Relaxed surfaces of Hf3PtN (Pnma)

Miller indices refer to the conventional cell with roughly a = 6.3 Å, b = 8.8 Å, c = 6.2 Å. A slab's termination, or an adsorbate's site, needn't be the most stable one. Unless it was free, the lattice is the bulk crystal's, which may come from another functional.

A (010) slab (24 Hf, 8 N and 8 Pt atoms), relaxed in r2SCAN with the first 20 atoms held:
40
Lattice="5.9976 0 0 0 6.3027 0 0 0 30.8931" pbc="T T F"
Pt 5.787 0.461 11.922
Hf 0.588 3.112 11.922
Pt 3.209 3.613 11.922
Hf 2.411 6.264 11.922
Hf 4.204 1.879 13.719
Hf 4.792 5.03 13.719
N 2.999 0 14.134
N 0 3.151 14.134
Hf 1.206 1.272 14.548
Hf 1.793 4.424 14.548
Hf 3.587 0.039 16.345
Pt 2.788 2.69 16.345
Hf 5.41 3.19 16.345
Pt 0.211 5.841 16.345
Hf 1.206 1.272 18.142
Hf 1.793 4.424 18.142
N 2.999 0 18.556
N 0 3.151 18.556
Hf 4.204 1.879 18.971
Hf 4.792 5.03 18.971
Hf 3.354 0.107 7.542
Hf 5.643 3.258 7.542
Pt 3.06 2.833 7.811
Pt 5.936 5.984 7.811
Hf 1.246 1.36 9.347
Hf 1.753 4.511 9.347
N 2.992 0.039 9.719
N 0.006 3.191 9.719
Hf 4.243 1.89 10.076
Hf 4.753 5.041 10.076
Hf 0.564 3.106 20.739
Hf 2.434 6.258 20.739
Pt 5.774 0.472 20.791
Pt 3.223 3.623 20.791
Hf 4.168 1.929 22.674
Hf 4.829 5.081 22.674
N 2.954 0.008 22.991
N 0.045 3.16 22.991
Hf 1.171 1.173 23.275
Hf 1.828 4.324 23.275

A (001) slab (24 Hf, 8 N and 8 Pt atoms), relaxed in r2SCAN:
40
Lattice="6.3027 0 0 0 8.8449 0 0 0 26.4075" pbc="T T F"
Hf 4.359 0.152 7.656
Hf 4.359 4.271 7.656
Hf 0.256 2.211 8.555
N 6.217 4.426 8.639
N 6.217 8.841 8.639
Pt 3.358 6.634 8.741
Pt 3.29 2.211 8.936
Hf 6.113 6.634 8.953
Hf 1.866 4.451 9.745
Hf 1.866 8.817 9.745
Hf 5.002 0.272 10.555
Hf 5.002 4.15 10.555
Hf 3.304 6.634 11.423
Pt 0.196 2.211 11.666
N 3.131 4.426 11.701
Pt 6.172 6.634 11.689
N 3.131 8.841 11.701
Hf 2.956 2.211 11.965
Hf 1.274 4.649 12.87
Hf 1.274 8.618 12.87
Hf 4.425 4.649 13.537
Hf 4.425 8.618 13.537
Hf 6.107 2.211 14.443
Pt 3.348 2.211 14.741
N 6.283 4.426 14.706
Pt 3.021 6.634 14.719
N 6.283 8.841 14.706
Hf 0.153 6.634 14.984
Hf 1.851 0.272 15.853
Hf 1.851 4.15 15.853
Hf 5.017 4.451 16.663
Hf 5.017 8.817 16.663
Pt 0.139 2.211 17.471
Hf 2.961 6.634 17.455
Pt 0.207 6.634 17.666
N 3.065 4.426 17.769
N 3.065 8.841 17.769
Hf 3.408 2.211 17.853
Hf 1.208 0.152 18.752
Hf 1.208 4.271 18.752

A (101) slab (36 Hf, 12 N and 12 Pt atoms), relaxed in r2SCAN with the first 20 atoms held:
60
Lattice="8.7003 0 0 0 8.8449 0 0 0 26.7853" pbc="T T F"
Pt 4.592 6.634 11.845
Pt 8.652 6.634 12.15
Hf 3.029 0.415 12.312
Hf 3.029 4.008 12.312
Hf 6.534 4.837 12.319
Hf 6.534 8.43 12.319
Pt 0.911 2.211 12.481
Pt 4.97 2.211 12.786
Hf 7.441 2.211 14.035
Hf 0.522 4.837 14.066
Hf 3.148 6.634 14.089
Hf 0.522 8.43 14.066
N 2.714 0 14.488
N 7.064 0 14.488
N 2.714 4.422 14.488
N 7.064 4.422 14.488
Hf 4.906 0.415 14.91
Hf 2.281 2.211 14.887
Hf 4.906 4.008 14.91
Hf 6.687 6.634 14.94
Hf 7.25 0.368 8.027
Hf 7.25 4.055 8.027
Hf 1.988 4.515 8.006
Pt 3.878 6.634 8.046
Hf 1.988 8.752 8.006
Pt 0.39 6.634 8.213
Pt 5.087 2.211 8.278
Pt 0.399 2.211 8.465
Hf 4.662 4.736 9.701
Hf 4.662 8.531 9.701
Hf 2.866 2.211 9.823
Hf 7.11 6.634 9.807
N 2.489 0.012 10.137
N 6.842 0.021 10.134
N 2.489 4.41 10.137
N 6.842 4.402 10.134
Hf 2.18 6.634 10.459
Hf 0.335 0.33 10.603
Hf 6.481 2.211 10.552
Hf 0.335 4.092 10.603
Pt 0.442 6.634 16.222
Pt 4.58 6.634 16.547
Hf 7.571 0.371 16.661
Hf 7.571 4.051 16.661
Hf 2.381 4.83 16.66
Hf 2.381 8.438 16.66
Pt 5.391 2.211 16.819
Pt 0.79 2.211 17.112
Hf 3.354 2.211 18.511
Hf 5.053 4.932 18.575
Hf 7.863 6.634 18.593
Hf 5.053 8.336 18.575
N 7.277 0 18.849
N 7.277 4.422 18.849
N 2.871 4.441 18.884
N 2.871 8.826 18.884
Hf 6.739 2.211 19.071
Hf 2.391 6.634 19.139
Hf 0.73 0.53 19.213
Hf 0.73 3.893 19.213

A (121) slab (48 Hf, 16 N and 16 Pt atoms), relaxed in r2SCAN:
80
Lattice="8.7003 0 0 -0.4313 12.3992 0 0 0 26.8283" pbc="T T F"
Hf 2.092 5.824 7.732
Hf 6.507 3.727 7.762
Hf 6.524 9.934 7.779
Hf 1.931 11.962 7.807
Hf 4.339 7.86 8.292
N 2.204 7.732 8.703
N 2.341 1.46 8.756
N 6.668 1.847 8.779
Hf 0.184 1.958 8.813
Pt -0.038 4.802 8.81
Pt 4.369 4.889 8.784
N 6.457 8.046 8.773
Hf 4.538 1.42 8.881
Pt 4.363 11.038 8.863
Hf 0.006 7.905 9.116
Pt -0.033 10.822 9.055
Hf 6.371 6.127 9.946
Hf 2.541 3.433 9.982
Hf 2.382 9.65 9.971
Hf 6.601 12.291 9.979
Hf 2.62 6.583 10.625
Hf 2.089 0.354 10.707
Hf 6.455 2.989 10.72
Hf 6.006 9.178 10.674
Hf 0.159 4.819 11.41
Pt 0.088 1.943 11.607
Pt 4.27 1.813 11.761
Pt 0.433 7.771 11.805
N 2.321 4.769 11.88
N 6.698 4.863 11.875
Hf -0.111 10.437 11.873
N 2.074 10.936 11.881
N 6.415 11.037 11.86
Hf 4.225 11.525 11.862
Pt 4.543 7.595 12.208
Hf 4.509 4.804 12.343
Hf 7.227 0.439 13.128
Hf 2.08 2.94 13.091
Hf 6.994 6.743 13.057
Hf 2.539 9.132 13.086
Hf 7.052 3.589 13.737
Hf 1.904 6.09 13.7
Hf 6.162 9.797 13.743
Hf 1.706 12.186 13.772
Hf 4.623 1.725 14.485
Pt 4.157 11.333 14.62
N 6.811 1.76 14.949
N 6.627 7.993 14.948
N 2.434 1.666 14.953
Hf 4.476 7.403 14.966
N 2.286 7.891 14.969
Hf 0.111 8.491 14.955
Pt 8.267 11.158 15.023
Pt 4.862 4.716 15.068
Pt 0.343 4.586 15.222
Hf 0.272 1.71 15.418
Hf 2.676 3.54 16.108
Hf 7.043 6.175 16.121
Hf 2.694 9.751 16.154
Hf 6.081 12.346 16.203
Hf 6.59 3.096 16.846
Hf 2.099 6.638 16.849
Hf 2.761 0.402 16.882
Hf 6.318 9.278 16.858
Hf -0.006 11.024 17.713
Pt 0.033 8.106 17.773
Hf 4.594 5.109 17.947
Pt 4.763 1.64 18.045
Pt 0.469 1.727 18.019
Hf 0.247 4.571 18.016
N 2.464 4.682 18.049
Pt 4.337 7.89 17.966
N 6.791 5.069 18.072
N 2.243 10.883 18.055
N 6.496 11.196 18.125
Hf 4.362 11.068 18.537
Hf 6.77 6.966 19.022
Hf 2.177 8.995 19.049
Hf 7.04 0.705 19.096
Hf 2.625 2.802 19.066

A (120) slab (36 Hf, 12 N and 12 Pt atoms), relaxed in r2SCAN:
60
Lattice="5.9976 0 0 0 15.3989 0 0 0 25.5304" pbc="T T F"
Pt 0.349 11.037 7.837
Hf 0.863 13.671 7.783
Hf 4.764 6.31 7.932
N 5.914 0.013 8.351
Hf 2.451 3.793 8.389
N 0.193 7.651 8.478
Hf 3.706 11.686 8.476
Hf 1.879 8.945 8.554
Pt 5.85 4.009 8.686
Hf 4.626 1.652 8.825
Hf 1.599 0.971 9.285
Hf 4.9 9.032 9.562
Pt 2.656 13.879 9.704
N 2.953 10.33 9.986
N 2.984 2.61 10.131
Hf 0.787 6.322 10.099
Pt 3.385 6.801 10.134
Hf 5.228 14.265 10.173
Hf 0.999 11.575 10.258
Hf 4.23 4.36 10.868
Hf 1.202 3.421 11.219
Hf 4.123 11.599 11.472
Pt 0.113 1.016 11.638
Hf 2.394 8.962 11.698
Hf 3.511 1.364 11.89
N 0.044 5.18 11.946
N 5.902 12.918 11.852
Pt 5.775 9.467 12.062
Hf 1.698 14.186 12.175
Hf 4.875 7.004 12.534
Hf 1.876 5.974 12.996
Hf 4.697 14.19 13.355
Pt 2.776 3.51 13.469
N 3.043 7.797 13.584
Hf 0.512 11.613 13.641
N 2.903 0.059 13.678
Hf 5.393 4.015 13.833
Pt 3.112 11.962 13.892
Hf 1.124 1.379 14.058
Hf 4.201 9.556 14.311
Hf 1.231 8.617 14.663
Hf 3.998 1.402 15.272
Pt 0.386 6.176 15.396
Hf 3.786 6.655 15.432
N 5.983 10.367 15.4
Hf 2.229 14.111 15.357
N 5.952 2.647 15.545
Pt 5.655 14.497 15.826
Hf 1.902 3.945 15.968
Hf 4.597 12.006 16.245
Hf 1.627 11.326 16.706
Pt 2.852 8.968 16.844
Hf 4.878 4.032 16.977
Hf 0.708 1.291 17.054
N 3.192 5.326 17.053
Hf 5.45 9.184 17.142
N 2.915 12.964 17.179
Hf 1.765 6.667 17.598
Pt 3.348 1.94 17.693
Hf 3.862 14.705 17.747
